Relaxed structures: Pm-3m PrCd(100) on I4mm Pb2ZrTiO6(100) [perovskite (110)]

6 cells of PrCd(100) on 2 of Pb2ZrTiO6(100), with [011] along [010]; the film is strained by +4.4% and +1.5% in the plane and −6.0% along its normal. The learned potential PET-MAD placed the film on the substrate, for up to three pairs of terminations. DFT then relaxed up to 6 Å on each side of the interface, with the rest of the substrate held and the rest of the film rigid, and the same atoms of each slab alone.

The interface (18 Cd, 84 O, 28 Pb, 18 Pr, 14 Ti and 14 Zr atoms), relaxed in r2SCAN+rVV10:
176
Lattice="5.683 0 0 0 16.5741 0 0 0 44.8" pbc="T T F"
O 4.354 2.398 7.087
O 1.814 6.647 7.127
O 4.354 10.685 7.087
O 1.814 14.934 7.127
Pb 3.121 4.222 7.81
Pb 3.121 12.509 7.81
Pb 2.779 0.2 8.086
Pb 2.779 8.487 8.086
O 5.481 4.531 8.218
O 5.481 12.818 8.218
O 0.293 0.46 8.318
Zr 0.247 6.495 8.262
O 0.293 8.747 8.318
Zr 0.247 14.782 8.262
Ti 5.592 2.329 8.354
Ti 5.592 10.616 8.354
O 1.728 2.713 9.202
O 1.728 11 9.202
O 4.044 6.805 9.465
O 4.044 15.092 9.465
O 4.578 2.457 9.846
O 4.578 10.744 9.846
O 1.276 6.538 9.9
O 1.276 14.825 9.9
O 2.655 0.429 10.921
O 2.655 8.716 10.921
Zr 2.811 2.402 10.954
O 3.03 4.661 11.027
Ti 2.923 6.496 10.95
Zr 2.811 10.689 10.954
O 3.03 12.948 11.027
Ti 2.923 14.783 10.95
Pb 0.16 0.108 11.098
Pb 0.16 8.395 11.098
Pb 5.585 4.305 11.151
Pb 5.585 12.592 11.151
O 1.462 6.78 12.402
O 4.221 6.78 12.402
O 1.462 15.067 12.402
O 4.221 15.067 12.402
O 1.379 2.637 12.486
O 4.304 2.637 12.486
O 1.379 10.924 12.486
O 4.304 10.924 12.486
Pb 2.841 0.069 13.865
O 0 0.53 13.865
Ti 0 2.364 13.865
Pb 2.841 4.212 13.865
O 0 4.537 13.865
Zr 0 6.49 13.865
Pb 2.841 8.356 13.865
O 0 8.818 13.865
Ti 0 10.651 13.865
Pb 2.841 12.499 13.865
O 0 12.823 13.865
Zr 0 14.777 13.865
O 1.379 2.637 15.244
O 4.304 2.637 15.244
O 1.379 10.924 15.244
O 4.304 10.924 15.244
O 1.462 6.78 15.327
O 4.221 6.78 15.327
O 1.462 15.067 15.327
O 4.221 15.067 15.327
Pb 0 0.069 16.706
O 2.841 0.393 16.706
Zr 2.841 2.346 16.706
Pb 0 4.212 16.706
O 2.841 4.674 16.706
Ti 2.841 6.507 16.706
Pb 0 8.356 16.706
O 2.841 8.68 16.706
Zr 2.841 10.633 16.706
Pb 0 12.499 16.706
O 2.841 12.961 16.706
Ti 2.841 14.794 16.706
O 1.462 6.78 18.085
O 4.221 6.78 18.085
O 1.462 15.067 18.085
O 4.221 15.067 18.085
O 1.379 2.637 18.169
O 4.304 2.637 18.169
O 1.379 10.924 18.169
O 4.304 10.924 18.169
Pb 2.841 0.069 19.548
O 0 0.53 19.548
Ti 0 2.364 19.548
Pb 2.841 4.212 19.548
O 0 4.537 19.548
Zr 0 6.49 19.548
Pb 2.841 8.356 19.548
O 0 8.818 19.548
Ti 0 10.651 19.548
Pb 2.841 12.499 19.548
O 0 12.823 19.548
Zr 0 14.777 19.548
O 1.379 2.637 20.927
O 4.304 2.637 20.927
O 1.517 6.811 20.895
O 1.379 10.924 20.927
O 4.304 10.924 20.927
O 1.434 15.1 21.003
O 4.214 15.09 20.994
O 4.279 6.726 21.068
Pb 5.674 0.021 22.216
Pb 0.091 4.418 22.153
O 2.687 4.686 22.248
Pb 0.329 8.562 22.192
Pb 0.121 12.552 22.235
O 2.842 0.419 22.349
O 2.774 8.726 22.3
O 2.741 12.963 22.262
Zr 2.867 2.346 22.4
Ti 2.863 6.507 22.412
Zr 2.914 10.693 22.517
Ti 2.841 14.781 22.485
O 1.292 6.785 23.516
O 4.455 2.784 23.726
O 4.274 14.913 23.702
O 1.402 14.996 23.719
O 1.298 10.825 23.843
O 4.076 6.33 23.883
O 4.316 10.945 23.942
O 1.603 2.763 24.072
Ti 0.046 2.211 24.87
Zr 5.614 6.842 25.035
Ti 5.676 10.784 25.136
Zr 5.68 14.862 25.095
O 5.526 0.45 25.263
Pb 2.945 4.479 25.352
O 5.489 8.835 25.37
O 5.642 12.816 25.482
O 0.977 5.302 25.844
O 5.32 2.869 26.5
Pb 2.291 12.755 26.463
O 4.503 6.514 26.779
O 5.584 10.709 27.14
O 5.633 15.161 27.202
Pr 4.944 0.831 27.638
Pr 4.495 8.661 27.642
Pr 4.888 12.908 27.827
Pr 5.635 4.817 27.876
Pr 1.814 15.168 28.684
Pb 2.243 2.162 28.792
Pb 1.785 7.366 28.94
Pr 1.474 10.708 28.952
Cd 3.301 5.301 30.434
Cd 0.039 2.6 30.615
Cd 4.092 11.043 30.59
Cd 3.739 0.13 30.692
Cd 0.06 8.449 30.889
Cd 0.386 13.442 30.853
Pr 0.321 5.497 32.271
Pr 3.074 8.21 32.258
Pr 3.28 13.78 32.29
Pr 0.634 16.439 32.343
Pr 3.213 2.763 32.411
Pr 0.578 10.961 32.726
Cd 0.459 2.699 34.253
Cd 3.3 5.461 34.253
Cd 0.459 8.223 34.253
Cd 3.3 10.986 34.253
Cd 0.459 13.748 34.253
Cd 3.3 16.51 34.253
Pr 3.299 2.689 36.172
Pr 0.457 5.452 36.172
Pr 3.299 8.214 36.172
Pr 0.457 10.976 36.172
Pr 3.299 13.739 36.172
Pr 0.457 16.501 36.172
Cd 0.46 2.688 37.938
Cd 3.301 5.451 37.938
Cd 0.46 8.213 37.938
Cd 3.301 10.975 37.938
Cd 0.46 13.738 37.938
Cd 3.301 16.5 37.938

The strained slab of Pm-3m PrCd(100) alone (18 Cd and 18 Pr atoms), relaxed in r2SCAN+rVV10:
36
Lattice="5.683 0 0 0 16.5741 0 0 0 22.4" pbc="T T F"
Pr 4.672 1.722 6.743
Pr 1.829 4.481 6.742
Pr 4.67 7.243 6.74
Pr 1.829 10.008 6.739
Pr 4.671 12.772 6.739
Pr 1.83 15.535 6.742
Cd 1.83 1.721 8.402
Cd 4.671 4.484 8.4
Cd 1.828 7.246 8.395
Cd 4.671 10.008 8.392
Cd 1.83 12.77 8.394
Cd 4.671 15.533 8.398
Pr 4.671 1.721 10.281
Pr 1.829 4.485 10.281
Pr 4.67 7.248 10.28
Pr 1.829 10.009 10.279
Pr 4.671 12.769 10.279
Pr 1.83 15.531 10.281
Cd 1.829 1.722 12.115
Cd 4.671 4.485 12.115
Cd 1.829 7.247 12.115
Cd 4.671 10.009 12.115
Cd 1.829 12.772 12.115
Cd 4.671 15.534 12.115
Pr 4.669 1.713 14.035
Pr 1.828 4.475 14.035
Pr 4.669 7.238 14.035
Pr 1.828 10 14.035
Pr 4.669 12.762 14.035
Pr 1.828 15.525 14.035
Cd 1.83 1.712 15.801
Cd 4.672 4.474 15.801
Cd 1.83 7.237 15.801
Cd 4.672 9.999 15.801
Cd 1.83 12.761 15.801
Cd 4.672 15.524 15.801
